Relaxed structures: Cmcm AgCuS(010) on R-3m NaYS2(10-14)

1 cell of AgCuS(010) on 1 of NaYS2(10-14), with [100] along [1-210]; the film is strained by +0.6% and −1.5% in the plane and +0.2% along its normal. The learned potential PET-MAD placed the film on the substrate, for up to three pairs of terminations. DFT then relaxed up to 6 Å on each side of the interface, with the rest of the substrate held and the rest of the film rigid, and the same atoms of each slab alone.

The interface (14 Ag, 14 Cu, 7 Na, 28 S and 7 Y atoms), relaxed in r2SCAN+rVV10:
70
Lattice="3.9587 0 0 0 7.9919 0 0 0 56" pbc="T T F"
S 1.982 6.346 6.671
Na 0.003 4.247 6.792
S 1.98 2.053 6.869
Y 0.002 0.126 6.955
S 0 0.292 9.595
Y 1.979 2.21 9.6
Na 1.978 6.169 9.589
S 3.958 4.085 9.69
Na 0 0.148 12.432
S 1.979 2.248 12.361
Y 0 4.144 12.432
S 1.979 6.041 12.502
Na 1.979 2.109 15.244
S 0 4.208 15.173
Y 1.979 6.105 15.244
S 0 0.01 15.315
S 1.979 6.169 17.985
Y 0 0.074 18.056
S 1.979 1.971 18.127
Na 0 4.07 18.056
S 0.002 0.14 20.798
Y 1.981 2.034 20.885
S 0.002 3.952 20.928
Na 1.981 6.053 20.929
S 1.982 2.115 23.595
Y 0.003 4.052 23.618
Na 0.003 7.953 23.659
S 1.982 5.872 23.991
S 0.009 3.478 26.388
Cu 1.988 3.561 27.383
Ag 0.009 5.62 27.474
Ag 0.011 1.515 27.743
Cu 1.99 7.513 28.266
S 0.011 7.48 29.054
S 1.987 3.574 29.685
Cu 0.008 3.555 30.736
Ag 1.988 1.579 31.073
Ag 1.986 5.513 31.154
Cu 0.005 7.535 31.383
S 1.984 7.569 32.446
S 0.005 3.572 33.032
Cu 1.984 3.572 34.12
Ag 0.004 1.571 34.419
Ag 0.005 5.571 34.424
Cu 1.984 7.568 34.725
S 0.005 7.569 35.813
S 1.984 3.572 36.4
Cu 0.004 3.572 37.488
Ag 1.983 1.571 37.786
Ag 1.984 5.571 37.792
Cu 0.004 7.568 38.093
S 1.984 7.569 39.181
S 0.005 3.572 39.767
Cu 1.984 3.572 40.855
Ag 0.004 1.571 41.154
Ag 0.005 5.571 41.159
Cu 1.984 7.568 41.46
S 0.005 7.569 42.549
S 1.984 3.572 43.135
Cu 0.003 3.567 44.21
Ag 1.984 1.536 44.468
Ag 1.985 5.598 44.485
Cu 0.007 7.563 44.843
S 1.987 7.568 45.919
S 0.009 3.573 46.544
Cu 1.988 3.551 47.285
Ag 0.009 1.508 47.864
Ag 0.01 5.627 47.869
Cu 1.991 7.564 48.285
S 0.012 7.566 49.32

The strained slab of Cmcm AgCuS(010) alone (14 Ag, 14 Cu and 14 S atoms), relaxed in r2SCAN+rVV10:
42
Lattice="3.9587 0 0 0 7.9919 0 0 0 38.4" pbc="T T F"
S 3.953 3.607 7.693
Cu 1.974 3.6 8.695
Ag 3.952 1.659 9.136
Ag 3.953 5.542 9.151
Cu 1.977 7.466 9.73
S 3.956 7.62 10.468
S 1.974 3.591 11.076
Cu 3.953 3.599 12.137
Ag 1.973 5.562 12.512
Ag 1.974 1.65 12.554
Cu 3.954 7.597 12.788
S 1.975 7.592 13.857
S 3.954 3.596 14.443
Cu 1.975 3.595 15.531
Ag 3.953 1.595 15.83
Ag 3.954 5.594 15.835
Cu 1.975 7.591 16.136
S 3.954 7.592 17.224
S 1.975 3.596 17.811
Cu 3.954 3.595 18.899
Ag 1.974 1.595 19.198
Ag 1.975 5.594 19.203
Cu 3.954 7.591 19.504
S 1.975 7.592 20.592
S 3.954 3.596 21.178
Cu 1.975 3.595 22.267
Ag 3.953 1.595 22.565
Ag 3.954 5.594 22.57
Cu 1.975 7.591 22.871
S 3.954 7.592 23.96
S 1.975 3.596 24.546
Cu 3.953 3.591 25.621
Ag 1.975 1.56 25.879
Ag 1.976 5.621 25.896
Cu 3.957 7.586 26.254
S 1.978 7.591 27.331
S 0 3.596 27.955
Cu 1.979 3.574 28.696
Ag 0 1.532 29.275
Ag 0.001 5.65 29.28
Cu 1.982 7.587 29.696
S 0.003 7.589 30.731
